Relaxed surfaces of ZnCdHg2S4 (P2)

Miller indices refer to the conventional cell with roughly a = 5.8 Å, b = 23.3 Å, c = 5.8 Å, beta = 90.0°. A slab's termination, or an adsorbate's site, needn't be the most stable one. Unless it was free, the lattice is the bulk crystal's, which may come from another functional.

A (010) slab (4 Cd, 8 Hg, 16 S and 4 Zn atoms), relaxed in r2SCAN with the first 22 atoms held:
32
Lattice="5.7551 0 0 -0.0014 5.757 0 0 0 37.5393" pbc="T T F"
S 1.372 1.535 11.741
S 4.382 4.222 11.741
Cd 2.878 0 13.105
Zn -0.001 2.879 13.087
S 4.406 1.527 14.457
S 1.348 4.23 14.457
Zn 0 0 15.68
Zn 2.877 2.879 15.678
S 1.528 1.351 16.902
S 4.226 4.406 16.902
Zn 2.878 0 18.27
Cd -0.001 2.879 18.254
S 4.235 1.357 19.615
S 1.519 4.4 19.615
Hg 0 0 21.161
Hg 2.877 2.879 21.161
S 1.414 1.463 22.71
S 4.339 4.294 22.71
Hg 2.878 0 24.204
Cd -0.001 2.879 24.268
S 4.313 1.438 25.768
S 1.441 4.32 25.768
Hg -0.001 2.879 8.394
S 4.105 1.248 8.612
S 1.648 4.509 8.612
Hg 0 0 10.202
Cd 2.877 2.879 10.188
Hg 0 0 27.329
Hg 2.877 2.879 27.333
S 1.239 1.637 28.935
S 4.515 4.12 28.935
Hg 2.878 0 29.151

A (010) slab (4 Cd, 8 Hg, 16 S and 4 Zn atoms), relaxed in r2SCAN with the first 22 atoms held:
32
Lattice="5.7551 0 0 -0.0014 5.757 0 0 0 37.6507" pbc="T T F"
S 4.288 1.422 11.828
S 1.466 4.335 11.828
Cd 2.877 2.879 13.345
Hg 0 0 13.368
S 1.372 1.535 14.888
S 4.382 4.222 14.888
Zn -0.001 2.879 16.234
Cd 2.878 0 16.252
S 4.406 1.527 17.605
S 1.348 4.23 17.605
Zn 0 0 18.827
Zn 2.877 2.879 18.826
S 1.528 1.351 20.049
S 4.226 4.406 20.049
Zn 2.878 0 21.418
Cd -0.001 2.879 21.402
S 4.235 1.357 22.762
S 1.519 4.4 22.762
Hg 0 0 24.309
Hg 2.877 2.879 24.308
S 1.414 1.463 25.857
S 4.339 4.294 25.857
Hg 2.877 2.879 8.44
S 1.223 1.256 8.661
S 4.531 4.501 8.661
Hg 2.878 0 10.215
Hg -0.001 2.879 10.311
Hg 2.878 0 27.376
Cd -0.001 2.879 27.424
S 4.122 1.641 28.986
S 1.632 4.116 28.986
Hg 0 0 29.211
